Relaxed structures from a DFT study of the reaction BH3(g) → BH2* + H* (dissociative adsorption) at the two atoms of one dimer (bare Ge and bare Ge) on clean Si(001)-2×1, with its top two layers of Ge

They can include metastable forms and reference structures, such as a clean host or a free molecule. Learned potentials proposed many of the starting structures, and made any amorphous part.

A slab (BGe32H35Si80), relaxed in r2SCAN+rVV10 with the first 64 atoms held:
148
Lattice="15.3748 0 0 0 15.3748 0 0 0 25" pbc="T T F"
H 1.922 0.789 6
H 5.766 0.789 6
H 9.609 0.789 6
H 13.453 0.789 6
H 1.922 3.055 6
H 5.766 3.055 6
H 9.609 3.055 6
H 13.453 3.055 6
H 1.922 4.633 6
H 5.766 4.633 6
H 9.609 4.633 6
H 13.453 4.633 6
H 1.922 6.899 6
H 5.766 6.899 6
H 9.609 6.899 6
H 13.453 6.899 6
H 1.922 8.476 6
H 5.766 8.476 6
H 9.609 8.476 6
H 13.453 8.476 6
H 1.922 10.742 6
H 5.766 10.742 6
H 9.609 10.742 6
H 13.453 10.742 6
H 1.922 12.32 6
H 5.766 12.32 6
H 9.609 12.32 6
H 13.453 12.32 6
H 1.922 14.586 6
H 5.766 14.586 6
H 9.609 14.586 6
H 13.453 14.586 6
Si 1.922 1.922 6.968
Si 5.766 1.922 6.968
Si 9.609 1.922 6.968
Si 13.453 1.922 6.968
Si 1.922 5.766 6.968
Si 5.766 5.766 6.968
Si 9.609 5.766 6.968
Si 13.453 5.766 6.968
Si 1.922 9.609 6.968
Si 5.766 9.609 6.968
Si 9.609 9.609 6.968
Si 13.453 9.609 6.968
Si 1.922 13.453 6.968
Si 5.766 13.453 6.968
Si 9.609 13.453 6.968
Si 13.453 13.453 6.968
Si 0 1.922 8.327
Si 3.844 1.922 8.327
Si 7.687 1.922 8.327
Si 11.531 1.922 8.327
Si 0 5.766 8.327
Si 3.844 5.766 8.327
Si 7.687 5.766 8.327
Si 11.531 5.766 8.327
Si 0 9.609 8.327
Si 3.844 9.609 8.327
Si 7.687 9.609 8.327
Si 11.531 9.609 8.327
Si 0 13.453 8.327
Si 3.844 13.453 8.327
Si 7.687 13.453 8.327
Si 11.531 13.453 8.327
Si 3.881 0 9.686
Si 7.675 0 9.683
Si 11.567 0 9.691
Si 15.359 0 9.683
Si 3.859 3.844 9.682
Si 7.645 3.841 9.681
Si 11.553 3.839 9.67
Si 15.339 3.844 9.687
Si 3.886 7.687 9.693
Si 7.673 7.687 9.684
Si 11.559 7.687 9.694
Si 15.358 7.687 9.686
Si 3.859 11.53 9.682
Si 7.645 11.534 9.681
Si 11.553 11.535 9.67
Si 15.339 11.531 9.687
Si 9.605 3.829 10.947
Si 9.605 11.545 10.947
Si 1.932 0 10.978
Si 9.62 0 10.988
Si 1.911 3.845 10.98
Si 1.933 7.688 10.98
Si 9.611 7.687 10.995
Si 1.911 11.53 10.979
Si 5.785 0 11.106
Si 13.47 0 11.113
Si 5.746 3.847 11.111
Si 13.433 3.842 11.105
Si 5.792 7.688 11.12
Si 13.464 7.687 11.113
Si 5.746 11.528 11.111
Si 13.433 11.533 11.105
Si 1.92 1.922 12.308
Si 9.603 1.93 12.307
Si 9.58 5.73 12.278
Si 1.922 5.766 12.311
Si 1.922 9.609 12.312
Si 9.58 9.645 12.279
Si 9.603 13.444 12.306
Si 1.92 13.453 12.308
Si 5.762 1.921 12.488
Si 13.45 1.925 12.495
Si 5.778 5.762 12.507
Si 13.455 5.761 12.494
Si 5.777 9.614 12.506
Si 13.455 9.613 12.493
Si 5.762 13.454 12.489
Si 13.45 13.45 12.495
Ge 3.791 1.788 13.842
Ge 11.472 1.789 13.844
Ge 0.05 2.056 13.843
Ge 7.732 2.059 13.843
Ge 0.053 5.627 13.849
Ge 7.771 5.586 13.84
Ge 11.448 5.803 13.799
Ge 3.795 5.904 13.846
Ge 3.795 9.474 13.846
Ge 11.448 9.574 13.8
Ge 0.052 9.742 13.848
Ge 7.77 9.787 13.84
Ge 0.05 13.314 13.844
Ge 7.732 13.314 13.843
Ge 3.79 13.59 13.842
Ge 11.471 13.589 13.843
Ge 8.659 -0.001 14.666
Ge 2.874 3.846 14.68
Ge 10.512 3.802 14.737
Ge 0.973 7.685 14.685
Ge 2.873 11.532 14.68
Ge 10.512 11.576 14.736
Ge 0.969 15.373 14.679
Ge 8.509 7.686 14.776
Ge 11.012 7.688 15.264
Ge 3.337 0.002 15.532
Ge 11.022 0.001 15.524
Ge 0.507 3.839 15.536
Ge 3.341 7.689 15.537
Ge 0.506 11.531 15.536
Ge 8.138 3.827 15.574
Ge 8.139 11.546 15.573
H 8.257 7.686 16.466
B 9.57 7.688 16.836
H 9.644 6.639 17.406
H 9.641 8.736 17.406

A slab (BGe32H35Si80), relaxed in r2SCAN+rVV10 with the first 64 atoms held:
148
Lattice="15.3748 0 0 0 15.3748 0 0 0 25" pbc="T T F"
H 1.922 0.789 6
H 5.766 0.789 6
H 9.609 0.789 6
H 13.453 0.789 6
H 1.922 3.055 6
H 5.766 3.055 6
H 9.609 3.055 6
H 13.453 3.055 6
H 1.922 4.633 6
H 5.766 4.633 6
H 9.609 4.633 6
H 13.453 4.633 6
H 1.922 6.899 6
H 5.766 6.899 6
H 9.609 6.899 6
H 13.453 6.899 6
H 1.922 8.476 6
H 5.766 8.476 6
H 9.609 8.476 6
H 13.453 8.476 6
H 1.922 10.742 6
H 5.766 10.742 6
H 9.609 10.742 6
H 13.453 10.742 6
H 1.922 12.32 6
H 5.766 12.32 6
H 9.609 12.32 6
H 13.453 12.32 6
H 1.922 14.586 6
H 5.766 14.586 6
H 9.609 14.586 6
H 13.453 14.586 6
Si 1.922 1.922 6.968
Si 5.766 1.922 6.968
Si 9.609 1.922 6.968
Si 13.453 1.922 6.968
Si 1.922 5.766 6.968
Si 5.766 5.766 6.968
Si 9.609 5.766 6.968
Si 13.453 5.766 6.968
Si 1.922 9.609 6.968
Si 5.766 9.609 6.968
Si 9.609 9.609 6.968
Si 13.453 9.609 6.968
Si 1.922 13.453 6.968
Si 5.766 13.453 6.968
Si 9.609 13.453 6.968
Si 13.453 13.453 6.968
Si 0 1.922 8.327
Si 3.844 1.922 8.327
Si 7.687 1.922 8.327
Si 11.531 1.922 8.327
Si 0 5.766 8.327
Si 3.844 5.766 8.327
Si 7.687 5.766 8.327
Si 11.531 5.766 8.327
Si 0 9.609 8.327
Si 3.844 9.609 8.327
Si 7.687 9.609 8.327
Si 11.531 9.609 8.327
Si 0 13.453 8.327
Si 3.844 13.453 8.327
Si 7.687 13.453 8.327
Si 11.531 13.453 8.327
Si 3.879 0 9.686
Si 7.674 0 9.683
Si 11.565 0 9.691
Si 15.356 0 9.685
Si 3.86 3.844 9.682
Si 7.644 3.84 9.681
Si 11.549 3.84 9.672
Si 15.342 3.843 9.685
Si 3.889 7.687 9.692
Si 7.672 7.687 9.688
Si 11.555 7.687 9.691
Si 15.361 7.687 9.687
Si 3.861 11.53 9.682
Si 7.644 11.535 9.681
Si 11.549 11.535 9.672
Si 15.342 11.532 9.685
Si 1.931 0 10.979
Si 9.619 0 10.988
Si 1.913 3.845 10.979
Si 9.6 3.831 10.951
Si 1.936 7.688 10.982
Si 9.615 7.687 10.999
Si 1.913 11.531 10.978
Si 9.6 11.542 10.951
Si 5.783 0 11.105
Si 13.466 0 11.117
Si 13.435 3.837 11.099
Si 5.746 3.851 11.112
Si 5.789 7.688 11.125
Si 13.459 7.688 11.107
Si 5.746 11.525 11.112
Si 13.435 11.538 11.099
Si 1.919 1.923 12.308
Si 9.599 1.929 12.308
Si 9.567 5.731 12.285
Si 1.926 5.765 12.312
Si 1.926 9.611 12.311
Si 9.567 9.643 12.286
Si 9.599 13.444 12.307
Si 1.919 13.453 12.308
Si 5.759 1.923 12.485
Si 13.448 1.927 12.5
Si 5.791 5.759 12.513
Si 13.476 5.759 12.481
Si 5.791 9.616 12.512
Si 13.475 9.616 12.48
Si 13.448 13.448 12.501
Si 5.759 13.453 12.485
Ge 3.789 1.79 13.842
Ge 11.467 1.782 13.847
Ge 0.051 2.056 13.844
Ge 7.726 2.06 13.844
Ge 11.472 5.707 13.788
Ge 3.801 5.904 13.843
Ge 3.802 9.474 13.842
Ge 0.06 9.743 13.85
Ge 11.472 9.669 13.79
Ge 0.051 13.313 13.845
Ge 7.727 13.314 13.843
Ge 3.789 13.589 13.842
Ge 11.466 13.595 13.846
Ge 0.059 5.626 13.851
Ge 7.776 5.67 13.86
Ge 7.775 9.703 13.86
Ge 8.649 -0.001 14.667
Ge 2.877 3.85 14.68
Ge 0.977 7.685 14.687
Ge 2.877 11.528 14.68
Ge 0.969 15.372 14.679
Ge 10.453 3.764 14.755
Ge 10.56 7.688 14.793
Ge 10.453 11.612 14.755
Ge 8.116 7.687 15.19
Ge 3.336 0.002 15.531
Ge 11.014 0.001 15.528
Ge 0.508 3.837 15.538
Ge 3.345 7.69 15.535
Ge 0.509 11.531 15.538
Ge 8.084 3.853 15.555
Ge 8.083 11.521 15.555
H 10.83 7.688 16.472
B 9.486 7.688 16.835
H 9.46 6.641 17.412
H 9.459 8.737 17.408

A slab (BGe32H35Si80), relaxed in r2SCAN+rVV10 with the first 64 atoms held:
148
Lattice="15.3748 0 0 0 15.3748 0 0 0 25" pbc="T T F"
H 1.922 0.789 6
H 5.766 0.789 6
H 9.609 0.789 6
H 13.453 0.789 6
H 1.922 3.055 6
H 5.766 3.055 6
H 9.609 3.055 6
H 13.453 3.055 6
H 1.922 4.633 6
H 5.766 4.633 6
H 9.609 4.633 6
H 13.453 4.633 6
H 1.922 6.899 6
H 5.766 6.899 6
H 9.609 6.899 6
H 13.453 6.899 6
H 1.922 8.476 6
H 5.766 8.476 6
H 9.609 8.476 6
H 13.453 8.476 6
H 1.922 10.742 6
H 5.766 10.742 6
H 9.609 10.742 6
H 13.453 10.742 6
H 1.922 12.32 6
H 5.766 12.32 6
H 9.609 12.32 6
H 13.453 12.32 6
H 1.922 14.586 6
H 5.766 14.586 6
H 9.609 14.586 6
H 13.453 14.586 6
Si 1.922 1.922 6.968
Si 5.766 1.922 6.968
Si 9.609 1.922 6.968
Si 13.453 1.922 6.968
Si 1.922 5.766 6.968
Si 5.766 5.766 6.968
Si 9.609 5.766 6.968
Si 13.453 5.766 6.968
Si 1.922 9.609 6.968
Si 5.766 9.609 6.968
Si 9.609 9.609 6.968
Si 13.453 9.609 6.968
Si 1.922 13.453 6.968
Si 5.766 13.453 6.968
Si 9.609 13.453 6.968
Si 13.453 13.453 6.968
Si 0 1.922 8.327
Si 3.844 1.922 8.327
Si 7.687 1.922 8.327
Si 11.531 1.922 8.327
Si 0 5.766 8.327
Si 3.844 5.766 8.327
Si 7.687 5.766 8.327
Si 11.531 5.766 8.327
Si 0 9.609 8.327
Si 3.844 9.609 8.327
Si 7.687 9.609 8.327
Si 11.531 9.609 8.327
Si 0 13.453 8.327
Si 3.844 13.453 8.327
Si 7.687 13.453 8.327
Si 11.531 13.453 8.327
Si 3.884 0 9.688
Si 7.677 0 9.685
Si 11.572 0 9.688
Si 15.364 0 9.682
Si 3.856 3.843 9.681
Si 7.646 3.843 9.687
Si 11.544 3.845 9.683
Si 15.34 3.842 9.684
Si 3.88 7.687 9.688
Si 7.667 7.687 9.679
Si 11.569 7.687 9.686
Si 15.364 7.687 9.68
Si 3.855 11.531 9.681
Si 7.646 11.532 9.687
Si 11.544 11.53 9.682
Si 15.34 11.533 9.684
Si 1.936 0 10.979
Si 9.626 0 10.984
Si 1.911 3.844 10.98
Si 9.593 3.843 10.98
Si 1.932 7.688 10.981
Si 9.615 7.687 10.97
Si 1.911 11.531 10.98
Si 9.593 11.532 10.979
Si 5.788 0 11.11
Si 13.476 -0.001 11.109
Si 5.742 3.843 11.108
Si 13.438 3.838 11.1
Si 5.783 7.687 11.109
Si 13.476 7.687 11.103
Si 5.742 11.533 11.107
Si 13.438 11.537 11.1
Si 1.923 1.922 12.309
Si 9.612 1.925 12.316
Si 1.918 5.766 12.311
Si 9.604 5.772 12.303
Si 1.917 9.61 12.312
Si 9.603 9.603 12.302
Si 9.612 13.45 12.315
Si 1.924 13.453 12.309
Si 5.764 1.922 12.493
Si 13.459 1.922 12.491
Si 5.756 5.763 12.492
Si 13.471 5.759 12.476
Si 5.756 9.612 12.49
Si 13.472 9.616 12.475
Si 5.764 13.453 12.494
Si 13.459 13.452 12.492
Ge 3.791 1.79 13.846
Ge 11.488 1.782 13.848
Ge 0.055 2.057 13.845
Ge 7.737 2.055 13.846
Ge 0.053 5.627 13.848
Ge 7.731 5.62 13.841
Ge 3.785 5.904 13.846
Ge 11.492 5.853 13.802
Ge 3.785 9.475 13.846
Ge 11.492 9.522 13.798
Ge 0.052 9.744 13.849
Ge 7.729 9.754 13.842
Ge 0.055 13.313 13.845
Ge 7.739 13.319 13.845
Ge 3.791 13.589 13.846
Ge 11.487 13.592 13.847
Ge 8.66 0 14.682
Ge 2.866 3.845 14.682
Ge 10.562 3.828 14.696
Ge 0.953 7.686 14.699
Ge 8.586 7.688 14.705
Ge 2.867 11.533 14.682
Ge 10.561 11.545 14.695
Ge 0.972 15.372 14.68
Ge 11.012 7.69 15.353
Ge 3.339 0.002 15.535
Ge 11.028 0 15.536
Ge 0.497 3.842 15.541
Ge 8.19 3.841 15.54
Ge 3.333 7.689 15.541
Ge 0.499 11.528 15.542
Ge 8.189 11.533 15.541
H 13.199 7.708 16.628
B 12.096 7.729 17.145
H 11.782 6.721 17.726
H 11.792 8.778 17.655
